Relaxed structures from a DFT study of GaMe3 adsorbed on bare Pd(111)

They can include metastable forms and reference structures, such as a clean host or a free molecule. Learned potentials proposed many of the starting structures, and made any amorphous part.

A slab (C3GaH9Pd64), relaxed in r2SCAN+rVV10 with the first 32 atoms held:
77
Lattice="11.0037 0 0 -5.5019 9.5295 0 0 0 28" pbc="T T F"
Pd 0 1.589 5
Pd 2.751 1.589 5
Pd 5.503 1.589 5
Pd 8.254 1.589 5
Pd -1.375 3.971 5
Pd 1.375 3.971 5
Pd 4.127 3.971 5
Pd 6.878 3.971 5
Pd -2.751 6.354 5
Pd 0 6.354 5
Pd 2.751 6.354 5
Pd 5.503 6.354 5
Pd -4.127 8.736 5
Pd -1.375 8.736 5
Pd 1.375 8.736 5
Pd 4.127 8.736 5
Pd 1.375 0.794 7.246
Pd 4.127 0.794 7.246
Pd 6.878 0.794 7.246
Pd 9.629 0.794 7.246
Pd 0 3.177 7.246
Pd 2.751 3.177 7.246
Pd 5.503 3.177 7.246
Pd 8.254 3.177 7.246
Pd -1.375 5.559 7.246
Pd 1.375 5.559 7.246
Pd 4.127 5.559 7.246
Pd 6.878 5.559 7.246
Pd -2.751 7.942 7.246
Pd 0 7.942 7.246
Pd 2.751 7.942 7.246
Pd 5.503 7.942 7.246
Pd -0.002 0.006 9.482
Pd 2.749 0.003 9.474
Pd 5.502 0.002 9.472
Pd 8.253 -0.001 9.479
Pd -1.37 2.393 9.495
Pd 1.375 2.401 9.505
Pd 4.126 2.382 9.472
Pd 6.878 2.387 9.479
Pd -2.743 4.765 9.487
Pd 0.02 4.772 9.545
Pd 2.745 4.763 9.498
Pd 5.504 4.766 9.477
Pd -4.122 7.15 9.477
Pd -1.367 7.138 9.498
Pd 1.364 7.141 9.497
Pd 4.121 7.15 9.48
Pd 2.756 1.582 11.729
Pd 5.496 1.594 11.735
Pd 8.212 1.574 11.743
Pd 4.139 3.977 11.728
Pd 6.873 3.977 11.743
Pd -2.765 6.361 11.743
Pd 2.754 6.36 11.733
Pd 5.505 6.357 11.733
Pd -4.13 8.735 11.742
Pd -1.385 8.748 11.722
Pd 1.382 8.737 11.726
Pd 4.13 8.734 11.745
Pd 0.031 1.571 11.766
Pd -1.374 4.009 11.775
Pd 1.406 3.969 11.907
Pd -0.014 6.385 11.881
Ga 9.582 2.341 13.557
C 1.796 3.86 13.902
C -0.157 6.715 13.882
H 2.618 4.544 14.128
H -0.614 7.686 14.083
H 2.062 2.834 14.164
H -0.776 5.908 14.277
H 0.862 6.672 14.269
H 0.882 4.176 14.405
C -1.365 2.373 15.505
H -0.394 2.012 15.845
H 8.851 1.728 15.895
H -1.522 3.392 15.861

A slab (C3GaH9Pd64), relaxed in r2SCAN+rVV10 with the first 32 atoms held:
77
Lattice="11.0037 0 0 -5.5019 9.5295 0 0 0 28" pbc="T T F"
Pd 0 1.589 5
Pd 2.751 1.589 5
Pd 5.503 1.589 5
Pd 8.254 1.589 5
Pd -1.375 3.971 5
Pd 1.375 3.971 5
Pd 4.127 3.971 5
Pd 6.878 3.971 5
Pd -2.751 6.354 5
Pd 0 6.354 5
Pd 2.751 6.354 5
Pd 5.503 6.354 5
Pd -4.127 8.736 5
Pd -1.375 8.736 5
Pd 1.375 8.736 5
Pd 4.127 8.736 5
Pd 1.375 0.794 7.246
Pd 4.127 0.794 7.246
Pd 6.878 0.794 7.246
Pd 9.629 0.794 7.246
Pd 0 3.177 7.246
Pd 2.751 3.177 7.246
Pd 5.503 3.177 7.246
Pd 8.254 3.177 7.246
Pd -1.375 5.559 7.246
Pd 1.375 5.559 7.246
Pd 4.127 5.559 7.246
Pd 6.878 5.559 7.246
Pd -2.751 7.942 7.246
Pd 0 7.942 7.246
Pd 2.751 7.942 7.246
Pd 5.503 7.942 7.246
Pd 0.006 0.003 9.48
Pd 8.25 0.001 9.475
Pd -1.372 2.383 9.471
Pd 1.377 2.386 9.476
Pd 4.128 2.385 9.474
Pd 6.88 2.39 9.479
Pd -2.747 4.777 9.484
Pd 0.003 4.781 9.491
Pd 2.754 4.767 9.476
Pd 5.507 4.769 9.48
Pd 1.372 7.148 9.489
Pd -4.121 7.153 9.478
Pd -1.361 7.162 9.533
Pd 4.129 7.151 9.474
Pd -2.743 9.527 9.501
Pd -0.006 9.528 9.501
Pd 0.006 1.593 11.738
Pd 2.75 1.604 11.732
Pd 5.521 1.602 11.726
Pd 8.268 1.592 11.734
Pd -1.366 3.948 11.739
Pd 1.396 3.965 11.736
Pd 4.14 3.977 11.732
Pd 6.885 3.978 11.747
Pd 2.771 6.357 11.727
Pd 5.51 6.361 11.737
Pd -4.127 8.742 11.744
Pd 4.138 8.739 11.733
Pd 1.391 8.752 11.734
Pd -2.758 6.373 11.761
Pd 0.019 6.365 11.805
Pd -1.381 8.778 11.889
Ga -1.48 5.426 13.735
C -1.447 9.087 13.893
H 0.99 6.545 14.008
H 3.753 0.587 14.099
H -2.177 8.386 14.302
H -0.441 8.891 14.264
H 7.199 4.491 14.422
C 0.23 6.016 14.595
C 8.042 4.945 14.947
H 0.693 5.109 14.991
H -0.073 6.668 15.419
H -3.31 5.845 15.459
H 8.424 4.239 15.69

A slab (C3GaH9Pd64), relaxed in r2SCAN+rVV10 with the first 32 atoms held:
77
Lattice="11.0037 0 0 -5.5019 9.5295 0 0 0 28" pbc="T T F"
Pd 0 1.589 5
Pd 2.751 1.589 5
Pd 5.503 1.589 5
Pd 8.254 1.589 5
Pd -1.375 3.971 5
Pd 1.375 3.971 5
Pd 4.127 3.971 5
Pd 6.878 3.971 5
Pd -2.751 6.354 5
Pd 0 6.354 5
Pd 2.751 6.354 5
Pd 5.503 6.354 5
Pd -4.127 8.736 5
Pd -1.375 8.736 5
Pd 1.375 8.736 5
Pd 4.127 8.736 5
Pd 1.375 0.794 7.246
Pd 4.127 0.794 7.246
Pd 6.878 0.794 7.246
Pd 9.629 0.794 7.246
Pd 0 3.177 7.246
Pd 2.751 3.177 7.246
Pd 5.503 3.177 7.246
Pd 8.254 3.177 7.246
Pd -1.375 5.559 7.246
Pd 1.375 5.559 7.246
Pd 4.127 5.559 7.246
Pd 6.878 5.559 7.246
Pd -2.751 7.942 7.246
Pd 0 7.942 7.246
Pd 2.751 7.942 7.246
Pd 5.503 7.942 7.246
Pd 2.753 0.004 9.477
Pd 8.248 0.003 9.479
Pd 1.376 2.379 9.466
Pd 4.128 2.385 9.501
Pd 6.878 2.384 9.504
Pd 9.627 2.378 9.465
Pd -0.003 4.755 9.469
Pd 2.776 4.754 9.514
Pd 8.224 4.752 9.511
Pd -4.119 7.14 9.462
Pd -1.381 7.132 9.479
Pd 1.38 7.132 9.482
Pd 4.117 7.141 9.464
Pd -0.001 9.521 9.471
Pd 5.5 9.518 9.474
Pd 5.502 4.716 9.585
Pd 2.742 1.533 11.723
Pd 5.505 1.533 11.724
Pd 8.257 1.544 11.728
Pd -0.005 1.573 11.716
Pd -1.359 3.973 11.718
Pd 1.35 3.975 11.713
Pd 0.002 6.338 11.74
Pd 5.497 6.425 11.665
Pd -4.119 8.726 11.726
Pd -1.368 8.697 11.73
Pd 1.372 8.701 11.735
Pd 4.114 8.733 11.733
Pd -2.754 6.343 11.751
Pd 2.753 6.344 11.767
Pd 4.079 3.895 11.967
Pd 6.92 3.905 11.987
Ga 5.465 5.133 13.608
H 2.644 2.316 13.722
H 8.386 2.449 13.771
C 3.389 3.132 13.793
C 7.603 3.222 13.84
H 4.242 2.739 14.349
H 2.907 3.951 14.331
H 6.761 2.791 14.387
H 8.03 4.073 14.374
C 5.446 5.335 15.542
H 4.55 5.884 15.83
H 6.325 5.902 15.848
H 5.451 4.365 16.039

A slab (C3GaH9Pd64), relaxed in r2SCAN+rVV10 with the first 32 atoms held:
77
Lattice="11.0037 0 0 -5.5019 9.5295 0 0 0 28" pbc="T T F"
Pd 0 1.589 5
Pd 2.751 1.589 5
Pd 5.503 1.589 5
Pd 8.254 1.589 5
Pd -1.375 3.971 5
Pd 1.375 3.971 5
Pd 4.127 3.971 5
Pd 6.878 3.971 5
Pd -2.751 6.354 5
Pd 0 6.354 5
Pd 2.751 6.354 5
Pd 5.503 6.354 5
Pd -4.127 8.736 5
Pd -1.375 8.736 5
Pd 1.375 8.736 5
Pd 4.127 8.736 5
Pd 1.375 0.794 7.246
Pd 4.127 0.794 7.246
Pd 6.878 0.794 7.246
Pd 9.629 0.794 7.246
Pd 0 3.177 7.246
Pd 2.751 3.177 7.246
Pd 5.503 3.177 7.246
Pd 8.254 3.177 7.246
Pd -1.375 5.559 7.246
Pd 1.375 5.559 7.246
Pd 4.127 5.559 7.246
Pd 6.878 5.559 7.246
Pd -2.751 7.942 7.246
Pd 0 7.942 7.246
Pd 2.751 7.942 7.246
Pd 5.503 7.942 7.246
Pd 2.748 0.001 9.476
Pd 5.504 0.004 9.478
Pd 10.999 0.001 9.477
Pd -1.373 2.381 9.478
Pd 1.376 2.387 9.486
Pd 4.127 2.395 9.489
Pd 6.876 2.383 9.477
Pd 0.001 4.766 9.478
Pd 2.753 4.782 9.52
Pd 5.502 4.775 9.508
Pd 8.253 4.762 9.473
Pd -1.376 7.148 9.474
Pd 1.387 7.144 9.502
Pd 4.126 7.131 9.538
Pd 6.863 7.143 9.491
Pd 2.755 9.526 9.473
Pd 2.753 1.547 11.749
Pd 8.254 1.587 11.728
Pd -1.379 3.966 11.735
Pd 6.877 3.961 11.732
Pd -2.741 6.35 11.723
Pd -0.016 6.352 11.733
Pd -4.12 8.733 11.725
Pd -1.373 8.734 11.735
Pd 1.365 8.747 11.73
Pd 4.129 8.731 11.729
Pd -0.007 1.582 11.75
Pd 5.509 1.585 11.753
Pd 1.341 3.986 11.758
Pd 4.146 3.987 11.779
Pd 2.721 6.382 11.918
Pd 5.526 6.354 11.882
Ga 2.721 3.121 13.564
C 5.868 6.388 13.885
C 2.434 6.669 13.913
H 6.935 6.504 14.088
H 2.655 7.714 14.143
H 1.401 6.427 14.169
H 5.501 5.436 14.273
H 5.3 7.233 14.278
H 3.137 6.006 14.417
C 2.71 3.177 15.511
H 1.95 3.881 15.85
H 2.484 2.182 15.894
H 3.688 3.492 15.875

A slab (C3GaH9Pd64), relaxed in r2SCAN+rVV10 with the first 32 atoms held:
77
Lattice="11.0037 0 0 -5.5019 9.5295 0 0 0 28" pbc="T T F"
Pd 0 1.589 5
Pd 2.751 1.589 5
Pd 5.503 1.589 5
Pd 8.254 1.589 5
Pd -1.375 3.971 5
Pd 1.375 3.971 5
Pd 4.127 3.971 5
Pd 6.878 3.971 5
Pd -2.751 6.354 5
Pd 0 6.354 5
Pd 2.751 6.354 5
Pd 5.503 6.354 5
Pd -4.127 8.736 5
Pd -1.375 8.736 5
Pd 1.375 8.736 5
Pd 4.127 8.736 5
Pd 1.375 0.794 7.246
Pd 4.127 0.794 7.246
Pd 6.878 0.794 7.246
Pd 9.629 0.794 7.246
Pd 0 3.177 7.246
Pd 2.751 3.177 7.246
Pd 5.503 3.177 7.246
Pd 8.254 3.177 7.246
Pd -1.375 5.559 7.246
Pd 1.375 5.559 7.246
Pd 4.127 5.559 7.246
Pd 6.878 5.559 7.246
Pd -2.751 7.942 7.246
Pd 0 7.942 7.246
Pd 2.751 7.942 7.246
Pd 5.503 7.942 7.246
Pd 2.749 0.003 9.475
Pd 1.373 2.389 9.501
Pd 4.124 2.386 9.489
Pd 6.877 2.38 9.476
Pd 9.627 2.381 9.475
Pd 2.746 4.745 9.533
Pd 0.006 4.76 9.501
Pd 5.489 4.755 9.49
Pd 8.25 4.762 9.476
Pd -4.126 7.145 9.471
Pd -1.375 7.142 9.479
Pd 1.373 7.141 9.477
Pd 4.118 7.139 9.483
Pd -0.003 9.527 9.474
Pd 2.749 9.524 9.48
Pd 5.497 9.524 9.479
Pd -0.003 1.565 11.726
Pd 2.744 1.567 11.734
Pd 5.507 1.57 11.728
Pd 8.254 1.574 11.732
Pd -1.39 3.964 11.732
Pd 6.891 3.957 11.735
Pd -2.753 6.346 11.738
Pd -0.007 6.351 11.743
Pd 5.526 6.357 11.74
Pd -4.122 8.721 11.734
Pd -1.373 8.725 11.733
Pd 1.372 8.725 11.737
Pd 4.123 8.726 11.747
Pd 4.125 3.949 11.806
Pd 2.729 6.35 11.759
Pd 1.335 3.955 11.888
Ga 4.187 5.722 13.736
C 1.033 3.856 13.892
H 4.461 3.025 14.007
H -0.008 3.598 14.098
H 1.709 3.085 14.264
H 1.271 4.84 14.302
H 3.873 8.205 14.428
C 4.536 3.948 14.596
C 3.849 7.245 14.946
H 5.553 4.003 14.992
H 3.82 3.881 15.419
H 2.866 7.121 15.407
H 4.611 7.237 15.729

A slab (C3GaH9Pd64), relaxed in r2SCAN+rVV10 with the first 32 atoms held:
77
Lattice="11.0037 0 0 -5.5019 9.5295 0 0 0 28" pbc="T T F"
Pd 0 1.589 5
Pd 2.751 1.589 5
Pd 5.503 1.589 5
Pd 8.254 1.589 5
Pd -1.375 3.971 5
Pd 1.375 3.971 5
Pd 4.127 3.971 5
Pd 6.878 3.971 5
Pd -2.751 6.354 5
Pd 0 6.354 5
Pd 2.751 6.354 5
Pd 5.503 6.354 5
Pd -4.127 8.736 5
Pd -1.375 8.736 5
Pd 1.375 8.736 5
Pd 4.127 8.736 5
Pd 1.375 0.794 7.246
Pd 4.127 0.794 7.246
Pd 6.878 0.794 7.246
Pd 9.629 0.794 7.246
Pd 0 3.177 7.246
Pd 2.751 3.177 7.246
Pd 5.503 3.177 7.246
Pd 8.254 3.177 7.246
Pd -1.375 5.559 7.246
Pd 1.375 5.559 7.246
Pd 4.127 5.559 7.246
Pd 6.878 5.559 7.246
Pd -2.751 7.942 7.246
Pd 0 7.942 7.246
Pd 2.751 7.942 7.246
Pd 5.503 7.942 7.246
Pd -1.367 2.369 9.506
Pd 1.34 2.37 9.519
Pd 4.129 2.383 9.453
Pd 6.883 2.375 9.471
Pd -2.749 4.766 9.468
Pd 0.001 4.765 9.477
Pd 2.741 4.754 9.476
Pd 5.499 4.773 9.471
Pd -1.374 7.149 9.477
Pd 1.373 7.146 9.471
Pd 4.121 7.149 9.47
Pd -4.131 7.162 9.501
Pd -2.778 9.505 9.523
Pd -0.016 9.525 9.479
Pd 2.749 9.524 9.472
Pd 0.011 0.009 9.563
Pd 2.814 1.629 11.665
Pd 5.509 1.586 11.728
Pd 8.219 1.584 11.729
Pd -1.382 3.99 11.723
Pd 4.134 3.969 11.723
Pd 6.878 3.963 11.725
Pd -2.731 6.337 11.718
Pd 2.737 6.342 11.723
Pd 5.487 6.316 11.721
Pd -0.001 6.354 11.734
Pd 1.359 8.724 11.728
Pd 4.095 8.72 11.724
Pd 1.375 3.976 11.754
Pd -1.376 8.734 11.765
Pd -0.075 1.613 11.995
Pd -4.152 8.655 11.981
Ga 1.726 0.959 13.616
H 8.988 2.109 13.802
H 6.163 6.707 13.757
C 6.494 7.758 13.836
C -0.957 1.82 13.876
H 10.097 0.873 14.417
H -0.434 2.614 14.414
H -3.569 7.755 14.39
H 5.716 8.304 14.374
C 1.956 1.071 15.543
H 2.897 0.589 15.812
H 2 2.121 15.833
H 1.136 0.583 16.069

A slab (C3GaH9Pd64), relaxed in r2SCAN+rVV10 with the first 32 atoms held:
77
Lattice="11.0037 0 0 -5.5019 9.5295 0 0 0 28" pbc="T T F"
Pd 0 1.589 5
Pd 2.751 1.589 5
Pd 5.503 1.589 5
Pd 8.254 1.589 5
Pd -1.375 3.971 5
Pd 1.375 3.971 5
Pd 4.127 3.971 5
Pd 6.878 3.971 5
Pd -2.751 6.354 5
Pd 0 6.354 5
Pd 2.751 6.354 5
Pd 5.503 6.354 5
Pd -4.127 8.736 5
Pd -1.375 8.736 5
Pd 1.375 8.736 5
Pd 4.127 8.736 5
Pd 1.375 0.794 7.246
Pd 4.127 0.794 7.246
Pd 6.878 0.794 7.246
Pd 9.629 0.794 7.246
Pd 0 3.177 7.246
Pd 2.751 3.177 7.246
Pd 5.503 3.177 7.246
Pd 8.254 3.177 7.246
Pd -1.375 5.559 7.246
Pd 1.375 5.559 7.246
Pd 4.127 5.559 7.246
Pd 6.878 5.559 7.246
Pd -2.751 7.942 7.246
Pd 0 7.942 7.246
Pd 2.751 7.942 7.246
Pd 5.503 7.942 7.246
Pd 0.001 0 9.479
Pd -1.373 2.385 9.478
Pd 1.375 2.384 9.479
Pd 4.126 2.382 9.476
Pd 6.88 2.381 9.472
Pd -2.749 4.769 9.479
Pd 0.002 4.776 9.502
Pd 2.753 4.764 9.475
Pd 5.503 4.766 9.476
Pd -4.119 7.145 9.487
Pd -1.365 7.143 9.526
Pd 1.368 7.14 9.502
Pd 4.125 7.148 9.479
Pd -2.745 9.525 9.488
Pd -0.002 9.527 9.48
Pd 2.75 9.527 9.478
Pd 0.007 1.58 11.742
Pd 2.756 1.593 11.735
Pd 5.516 1.589 11.727
Pd 8.264 1.583 11.734
Pd -1.362 3.959 11.733
Pd 1.387 3.959 11.735
Pd 4.136 3.966 11.732
Pd 6.886 3.961 11.728
Pd 5.502 6.348 11.736
Pd 2.768 6.35 11.735
Pd 1.393 8.73 11.733
Pd 4.137 8.735 11.742
Pd -2.74 6.334 11.765
Pd -4.137 8.742 11.764
Pd -1.353 8.737 11.768
Pd 0.03 6.335 11.899
Ga -2.816 7.967 13.757
C 0.191 6.236 13.919
H 4.459 0.341 14.236
H 1.09 5.668 14.164
H 7.329 5.54 14.298
H -0.702 5.731 14.293
H 0.264 7.261 14.287
C -3.669 6.51 14.8
C -1.871 9.395 14.767
H 2.896 0.639 15.005
H 6.297 6.798 14.988
H -1.497 8.952 15.693
H -3.14 6.421 15.752

A slab (C3GaH9Pd64), relaxed in rev-vdW-DF2 with the first 32 atoms held:
77
Lattice="11.0752 0 0 -5.5376 9.5914 0 0 0 28.182" pbc="T T F"
Pd 0 1.599 5.033
Pd 2.769 1.599 5.033
Pd 5.539 1.599 5.033
Pd 8.308 1.599 5.033
Pd -1.384 3.997 5.033
Pd 1.384 3.997 5.033
Pd 4.154 3.997 5.033
Pd 6.923 3.997 5.033
Pd -2.769 6.395 5.033
Pd 0 6.395 5.033
Pd 2.769 6.395 5.033
Pd 5.539 6.395 5.033
Pd -4.154 8.793 5.033
Pd -1.384 8.793 5.033
Pd 1.384 8.793 5.033
Pd 4.154 8.793 5.033
Pd 1.384 0.799 7.293
Pd 4.154 0.799 7.293
Pd 6.923 0.799 7.293
Pd 9.692 0.799 7.293
Pd 0 3.198 7.293
Pd 2.769 3.198 7.293
Pd 5.539 3.198 7.293
Pd 8.308 3.198 7.293
Pd -1.384 5.595 7.293
Pd 1.384 5.595 7.293
Pd 4.154 5.595 7.293
Pd 6.923 5.595 7.293
Pd -2.769 7.994 7.293
Pd 0 7.994 7.293
Pd 2.769 7.994 7.293
Pd 5.539 7.994 7.293
Pd -0.003 0.007 9.543
Pd 2.765 0.003 9.535
Pd 5.536 0.003 9.532
Pd 4.151 2.399 9.532
Pd 6.92 2.403 9.538
Pd -2.762 4.796 9.547
Pd 5.538 4.798 9.537
Pd -4.151 7.197 9.538
Pd 4.147 7.196 9.54
Pd 2.768 9.59 9.537
Pd -1.381 2.409 9.553
Pd 1.381 2.417 9.565
Pd 0.019 4.803 9.607
Pd 2.76 4.794 9.558
Pd -1.377 7.184 9.558
Pd 1.37 7.187 9.556
Pd 0.025 1.584 11.838
Pd 2.77 1.593 11.8
Pd 5.526 1.605 11.807
Pd 8.261 1.583 11.809
Pd -1.386 4.034 11.845
Pd 4.162 4.003 11.797
Pd 6.914 4.003 11.815
Pd -2.785 6.403 11.813
Pd 2.768 6.402 11.802
Pd 5.537 6.399 11.807
Pd -4.16 8.793 11.814
Pd -1.397 8.805 11.793
Pd 1.385 8.794 11.794
Pd 4.152 8.791 11.817
Pd 1.412 3.996 11.985
Pd -0.017 6.426 11.96
Ga 9.627 2.352 13.657
C 1.79 3.884 14.001
C -0.159 6.748 13.981
H 2.611 4.579 14.231
H -0.625 7.722 14.185
H 2.066 2.853 14.262
H -0.777 5.93 14.375
H 0.869 6.711 14.366
H 0.864 4.195 14.5
C 9.663 2.377 15.624
H 8.875 1.711 15.998
H -0.431 2.027 15.971
H -1.591 3.401 15.978

A slab (C3GaH9Pd64), relaxed in vdW-DF2 with the first 32 atoms held:
77
Lattice="11.5682 0 0 -5.7841 10.0183 0 0 0 29.4364" pbc="T T F"
Pd 0 1.671 5.257
Pd 2.892 1.671 5.257
Pd 5.785 1.671 5.257
Pd 8.677 1.671 5.257
Pd -1.446 4.175 5.257
Pd 1.445 4.175 5.257
Pd 4.339 4.175 5.257
Pd 7.231 4.175 5.257
Pd -2.892 6.68 5.257
Pd 0 6.68 5.257
Pd 2.892 6.68 5.257
Pd 5.785 6.68 5.257
Pd -4.339 9.184 5.257
Pd -1.446 9.184 5.257
Pd 1.445 9.184 5.257
Pd 4.339 9.184 5.257
Pd 1.445 0.835 7.618
Pd 4.339 0.835 7.618
Pd 7.231 0.835 7.618
Pd 10.123 0.835 7.618
Pd 0 3.34 7.618
Pd 2.892 3.34 7.618
Pd 5.785 3.34 7.618
Pd 8.677 3.34 7.618
Pd -1.446 5.844 7.618
Pd 1.445 5.844 7.618
Pd 4.339 5.844 7.618
Pd 7.231 5.844 7.618
Pd -2.892 8.349 7.618
Pd 0 8.349 7.618
Pd 2.892 8.349 7.618
Pd 5.785 8.349 7.618
Pd 2.885 0.005 9.949
Pd 5.781 0.003 9.949
Pd 4.335 2.505 9.949
Pd -0.005 0.013 9.963
Pd 8.674 0.001 9.957
Pd -1.443 2.52 9.984
Pd 1.44 2.534 9.994
Pd 7.23 2.511 9.957
Pd -2.88 5.009 9.967
Pd 0.023 5.019 10.049
Pd 2.876 5.005 9.986
Pd 5.784 5.014 9.952
Pd -4.335 7.518 9.957
Pd -1.432 7.498 9.988
Pd 1.423 7.503 9.986
Pd 4.326 7.516 9.957
Pd 2.895 1.664 12.312
Pd 5.772 1.677 12.326
Pd 8.619 1.653 12.349
Pd 4.354 4.183 12.309
Pd 7.221 4.187 12.327
Pd -2.912 6.691 12.332
Pd 2.89 6.689 12.317
Pd 5.783 6.686 12.321
Pd -4.346 9.186 12.333
Pd -1.465 9.202 12.303
Pd 1.446 9.187 12.308
Pd 4.339 9.18 12.33
Pd 0.035 1.653 12.381
Pd -1.445 4.225 12.388
Pd 1.495 4.173 12.593
Pd -0.025 6.725 12.569
Ga 10.056 2.454 14.208
C -0.146 6.99 14.649
C 1.829 4.081 14.668
H 2.137 3.067 14.916
H 2.61 4.804 14.897
H -0.606 7.954 14.852
H -0.756 6.169 15.023
H 0.878 6.943 15.014
H 0.887 4.349 15.139
C 10.109 2.497 16.223
H 9.434 1.731 16.602
H -0.44 2.299 16.554
H -1.781 3.482 16.563
